Relaxed crystal structures

BaSbF5 (P4/nmm), relaxed in r2SCAN+rVV10:
{"group": "P4/nmm", "origin": 2, "cell": {"a": 5.975, "c": 6.318}, "sites": [["Ba", "2a", 0.75, 0.25, 0], ["Sb", "2c", 0.25, 0.25, 0.3762], ["F", "2c", 0.25, 0.25, 0.0475], ["F", "8j", 0.0117, 0.0117, 0.2763]]}

Pb3SbF9 (P4/nmm), relaxed in r2SCAN+rVV10:
{"group": "P4/nmm", "origin": 2, "cell": {"a": 5.904, "c": 11.912}, "sites": [["Pb", "2c", 0.25, 0.25, 0.0084], ["Pb", "4f", 0.75, 0.25, 0.2412], ["Sb", "2c", 0.25, 0.25, 0.4326], ["F", "2c", 0.25, 0.25, 0.2617], ["F", "8j", 0.0064, 0.0064, 0.3808], ["F", "8j", 0.9861, 0.9861, 0.1217]]}

Pb7Sb2F20 (C2/m), relaxed in r2SCAN+rVV10:
{"group": "I2/m", "cell": {"a": 4.231, "b": 5.902, "c": 37.628, "beta": 91.21}, "sites": [["Pb", "2a", 0, 0, 0], ["Pb", "4i", 0.5105, 0.5, 0.0549], ["Pb", "4i", 0.0309, 0, 0.1101], ["Pb", "4i", 0.5258, 0.5, 0.1647], ["Sb", "4i", 0.1584, 0, 0.2094], ["F", "4h", 0.5, 0.2428, 0], ["F", "8j", 0.0118, 0.2481, 0.056], ["F", "8j", 0.5142, 0.2572, 0.1086], ["F", "8j", 0.0025, 0.2667, 0.1676], ["F", "4i", 0.4569, 0, 0.1691], ["F", "8j", 0.4657, 0.2469, 0.2238]]}

Pb7Sb2F20 (C2/m), relaxed in r2SCAN+rVV10:
{"group": "C2/m", "cell": {"a": 7.272, "b": 4.19, "c": 30.657, "beta": 91.02}, "sites": [["Pb", "2a", 0, 0, 0], ["Pb", "4i", 0.0318, 0, 0.3302], ["Pb", "4i", 0.317, 0, 0.7795], ["Pb", "4i", 0.3417, 0, 0.11], ["Sb", "4i", 0.4469, 0, 0.435], ["F", "4i", 0.0063, 0, 0.0827], ["F", "4i", 0.0132, 0, 0.43], ["F", "4i", 0.02, 0, 0.2498], ["F", "4i", 0.318, 0, 0.6994], ["F", "4i", 0.3233, 0, 0.8635], ["F", "4i", 0.3353, 0, 0.0273], ["F", "4i", 0.3454, 0, 0.6051], ["F", "4i", 0.3492, 0, 0.194], ["F", "4i", 0.3492, 0, 0.3556], ["F", "4i", 0.3489, 0, 0.522]]}

Pb7Sb2F20 (P21/m), relaxed in r2SCAN+rVV10:
{"group": "P2_1/m", "cell": {"a": 7.269, "b": 4.187, "c": 30.935, "beta": 90.4}, "sites": [["Pb", "2e", 0.0766, 0.25, 0.2807], ["Pb", "2e", 0.0862, 0.25, 0.6091], ["Pb", "2e", 0.4126, 0.25, 0.3907], ["Pb", "2e", 0.4216, 0.25, 0.718], ["Pb", "2e", 0.7317, 0.25, 0.176], ["Pb", "2e", 0.7458, 0.25, 0.8242], ["Pb", "2e", 0.7495, 0.25, 0.4999], ["Sb", "2e", 0.1608, 0.25, 0.9288], ["Sb", "2e", 0.3436, 0.25, 0.0539], ["F", "2e", 0.0485, 0.25, 0.2005], ["F", "2e", 0.0642, 0.25, 0.8645], ["F", "2e", 0.0787, 0.25, 0.3641], ["F", "2e", 0.0838, 0.25, 0.5274], ["F", "2e", 0.0941, 0.25, 0.0317], ["F", "2e", 0.0937, 0.25, 0.6926], ["F", "2e", 0.2308, 0.25, 0.1124], ["F", "2e", 0.3617, 0.25, 0.7968], ["F", "2e", 0.3699, 0.25, 0.9775], ["F", "2e", 0.3907, 0.25, 0.8945], ["F", "2e", 0.4102, 0.25, 0.3092], ["F", "2e", 0.412, 0.25, 0.1964], ["F", "2e", 0.4159, 0.25, 0.4734], ["F", "2e", 0.4192, 0.25, 0.6359], ["F", "2e", 0.7291, 0.25, 0.9429], ["F", "2e", 0.745, 0.25, 0.255], ["F", "2e", 0.7476, 0.25, 0.4179], ["F", "2e", 0.7524, 0.25, 0.5823], ["F", "2e", 0.767, 0.25, 0.7488], ["F", "2e", 0.7787, 0.25, 0.0805]]}

Pb7Sb2F20 (P-1), relaxed in r2SCAN+rVV10:
{"group": "P-1", "cell": {"a": 4.19, "b": 4.216, "c": 26.99, "alpha": 86.3, "beta": 85.49, "gamma": 89.35}, "sites": [["Pb", "1a", 0, 0, 0], ["Pb", "2i", 0.4456, 0.456, 0.1087], ["Pb", "2i", 0.8896, 0.9105, 0.2174], ["Pb", "2i", 0.3364, 0.3555, 0.3258], ["Sb", "2i", 0.9289, 0.9213, 0.4383], ["F", "2i", 0.4726, 0.9775, 0.0546], ["F", "2i", 0.9729, 0.4779, 0.0541], ["F", "2i", 0.419, 0.9334, 0.1633], ["F", "2i", 0.9186, 0.4356, 0.1627], ["F", "2i", 0.3638, 0.8907, 0.2731], ["F", "2i", 0.8588, 0.3934, 0.2703], ["F", "2i", 0.2686, 0.8221, 0.3819], ["F", "2i", 0.7961, 0.2357, 0.3745], ["F", "2i", 0.205, 0.2913, 0.436], ["F", "2i", 0.2384, 0.7943, 0.4931]]}

Pb7Sb2F20 (Imm2), relaxed in r2SCAN+rVV10:
{"group": "Imm2", "cell": {"a": 5.903, "b": 37.538, "c": 4.23}, "sites": [["Pb", "2a", 0, 0, 0], ["Pb", "4d", 0.5, 0.055, 0.5001], ["Pb", "4d", 0, 0.1104, 0.0097], ["Pb", "4d", 0.5, 0.1649, 0.495], ["Sb", "4d", 0, 0.2099, 0.1233], ["F", "4c", 0.2428, 0, 0.4997], ["F", "8e", 0.2481, 0.0561, 0.0012], ["F", "8e", 0.2575, 0.1088, 0.494], ["F", "8e", 0.2668, 0.168, 0.9725], ["F", "4d", 0, 0.1692, 0.4272], ["F", "8e", 0.2459, 0.2243, 0.4282]]}
